Relaxed crystal structures

SrGaTaO5 (C2/c), relaxed in HSE06:
{"group": "C2/c", "cell": {"a": 6.959, "b": 9.233, "c": 7.505, "beta": 114.52}, "sites": [["Sr", "4e", 0, 0.3287, 0.25], ["Ga", "4e", 0, 0.6861, 0.25], ["Ta", "4a", 0, 0, 0], ["O", "4e", 0, 0.0606, 0.25], ["O", "8f", 0.0935, 0.2013, 0.5989], ["O", "8f", 0.2016, 0.4416, 0.9087]]}

Sr3TaAs3O (Pnma), relaxed in HSE06:
{"group": "Pnma", "cell": {"a": 6.424, "b": 10.719, "c": 13.028}, "sites": [["Sr", "4c", 0.2345, 0.25, 0.1293], ["Sr", "8d", 0.2462, 0.5436, 0.3723], ["Ta", "4c", 0.1582, 0.25, 0.5482], ["As", "4c", 0.2382, 0.25, 0.3645], ["As", "8d", 0.2378, 0.5492, 0.1237], ["O", "4c", 0.3682, 0.25, 0.9465]]}

SrTa2O6 (Pnma), relaxed in HSE06:
{"group": "Pnma", "cell": {"a": 11.05, "b": 7.634, "c": 5.627}, "sites": [["Sr", "4c", 0.0394, 0.25, 0.038], ["Ta", "8d", 0.1421, 0.504, 0.5353], ["O", "4c", 0.1453, 0.25, 0.47], ["O", "4c", 0.3702, 0.25, 0.1352], ["O", "8d", 0.0233, 0.5326, 0.2822], ["O", "8d", 0.2148, 0.0478, 0.8561]]}
